Relaxed surfaces of CuZnAu2 (Fm-3m)

Miller indices refer to the conventional cell with roughly a = 6.2 Å. A slab's termination, or an adsorbate's site, needn't be the most stable one. Unless it was free, the lattice is the bulk crystal's, which may come from another functional.

A (110) slab with CO2H added as an adsorbate (Au16CCu8HO2Zn8), relaxed in RPBE with the first 16 atoms held:
36
Lattice="4.4931 6.3542 0 -4.4931 6.3542 0 0 0 20.9596" pbc="T T F"
Au -2.247 4.752 5.79
Au 2.247 4.752 5.79
Au -2.247 7.956 5.79
Au 2.247 7.956 5.79
Zn 0 3.177 5.87
Zn 0 9.531 5.87
Cu 0 0 6.028
Cu 0 6.354 6.028
Cu -2.247 3.177 8.013
Cu 2.247 3.177 8.013
Zn -2.247 6.354 7.956
Zn 2.247 6.354 7.956
Au 0 1.618 8.228
Au 0 4.736 8.228
Au 0 7.972 8.228
Au 0 11.091 8.228
Au 2.244 4.8 10.191
Au -2.248 7.806 10.224
Au 2.245 8.075 10.312
Au -2.248 4.79 10.378
Cu 0.042 6.375 10.394
Cu 4.449 6.372 10.395
Zn 0.042 3.152 10.464
Zn -0.044 9.509 10.464
Cu -2.266 9.427 12.387
Au 0.153 4.793 12.532
Au -0.188 11.145 12.534
Au 0.028 1.521 12.633
Zn 2.228 6.471 12.576
Au -0.062 7.881 12.632
Cu 2.231 9.495 12.709
Zn -2.264 6.34 12.817
C -2.262 4.011 14.487
O -2.261 5.259 14.684
O -2.262 3.225 15.589
H -2.263 3.821 16.374

A (110) slab with CO2H added as an adsorbate (Au16CCu8HO2Zn8), relaxed in RPBE with the first 16 atoms held:
36
Lattice="4.4931 6.3542 0 -4.4931 6.3542 0 0 0 20.9596" pbc="T T F"
Au -2.247 4.752 5.79
Au 2.247 4.752 5.79
Au -2.247 7.956 5.79
Au 2.247 7.956 5.79
Zn 0 3.177 5.87
Zn 0 9.531 5.87
Cu 0 0 6.028
Cu 0 6.354 6.028
Cu -2.247 3.177 8.013
Cu 2.247 3.177 8.013
Zn -2.247 6.354 7.956
Zn 2.247 6.354 7.956
Au 0 1.618 8.228
Au 0 4.736 8.228
Au 0 7.972 8.228
Au 0 11.091 8.228
Au -2.222 7.867 10.199
Au 2.272 7.9 10.177
Au 2.205 4.745 10.312
Au -2.196 4.849 10.312
Zn 0.025 9.55 10.416
Cu -0.012 12.687 10.407
Zn 0.009 3.181 10.48
Cu 0.026 6.344 10.552
Cu -1.887 3.149 12.374
Cu -1.885 9.374 12.425
Zn 2.542 6.394 12.541
Au 0.269 1.524 12.644
Au 0.394 8.074 12.617
Au 0.274 11.132 12.589
Zn -1.929 6.521 12.694
Au 0.484 4.626 12.774
C -0.426 5.075 14.632
O -1.409 5.833 14.703
H 0.773 3.974 15.601
O 0.018 4.559 15.801

A (110) slab with CO2H added as an adsorbate (Au16CCu8HO2Zn8), relaxed in RPBE with the first 16 atoms held:
36
Lattice="4.4931 6.3542 0 -4.4931 6.3542 0 0 0 20.9596" pbc="T T F"
Au -2.247 4.752 5.79
Au 2.247 4.752 5.79
Au -2.247 7.956 5.79
Au 2.247 7.956 5.79
Zn 0 3.177 5.87
Zn 0 9.531 5.87
Cu 0 0 6.028
Cu 0 6.354 6.028
Cu -2.247 3.177 8.013
Cu 2.247 3.177 8.013
Zn -2.247 6.354 7.956
Zn 2.247 6.354 7.956
Au 0 1.618 8.228
Au 0 4.736 8.228
Au 0 7.972 8.228
Au 0 11.091 8.228
Au 2.247 4.811 10.191
Au -2.247 7.799 10.246
Au 2.247 8.05 10.302
Au -2.246 4.77 10.376
Cu 0.034 6.366 10.366
Cu 4.458 6.365 10.365
Zn 0.047 3.155 10.47
Zn -0.049 9.509 10.466
Cu -2.237 9.472 12.368
Au 0.146 4.818 12.528
Au -0.126 11.168 12.528
Au 0.101 1.493 12.597
Zn 2.257 6.477 12.579
Au -0.079 7.852 12.597
Cu -2.232 3.191 12.659
Zn -2.234 6.196 12.959
O -2.233 3.4 14.678
O -2.237 5.679 14.95
C -2.233 4.472 15.355
H -2.226 4.342 16.458

A (110) slab with CO2H added as an adsorbate (Au16CCu8HO2Zn8), relaxed in RPBE with the first 16 atoms held:
36
Lattice="4.4931 6.3542 0 -4.4931 6.3542 0 0 0 20.9596" pbc="T T F"
Au -2.247 4.752 5.79
Au 2.247 4.752 5.79
Au -2.247 7.956 5.79
Au 2.247 7.956 5.79
Zn 0 3.177 5.87
Zn 0 9.531 5.87
Cu 0 0 6.028
Cu 0 6.354 6.028
Cu -2.247 3.177 8.013
Cu 2.247 3.177 8.013
Zn -2.247 6.354 7.956
Zn 2.247 6.354 7.956
Au 0 1.618 8.228
Au 0 4.736 8.228
Au 0 7.972 8.228
Au 0 11.091 8.228
Au 2.234 4.765 10.207
Au 2.234 7.915 10.184
Au -2.269 4.849 10.299
Au -2.263 7.867 10.264
Cu 4.467 6.35 10.423
Zn 0.001 9.541 10.425
Zn -0.026 3.218 10.49
Cu 0.005 6.306 10.486
Cu 1.997 3.143 12.41
Cu 1.988 9.506 12.387
Zn 1.982 6.36 12.519
Au -0.259 1.558 12.59
Au -0.217 7.991 12.57
Au -0.274 11.115 12.59
Au -0.244 4.716 12.678
Zn -2.513 6.376 12.866
O -2.338 6.293 14.887
O -0.547 4.87 15.06
C -1.461 5.604 15.517
H -1.532 5.675 16.624
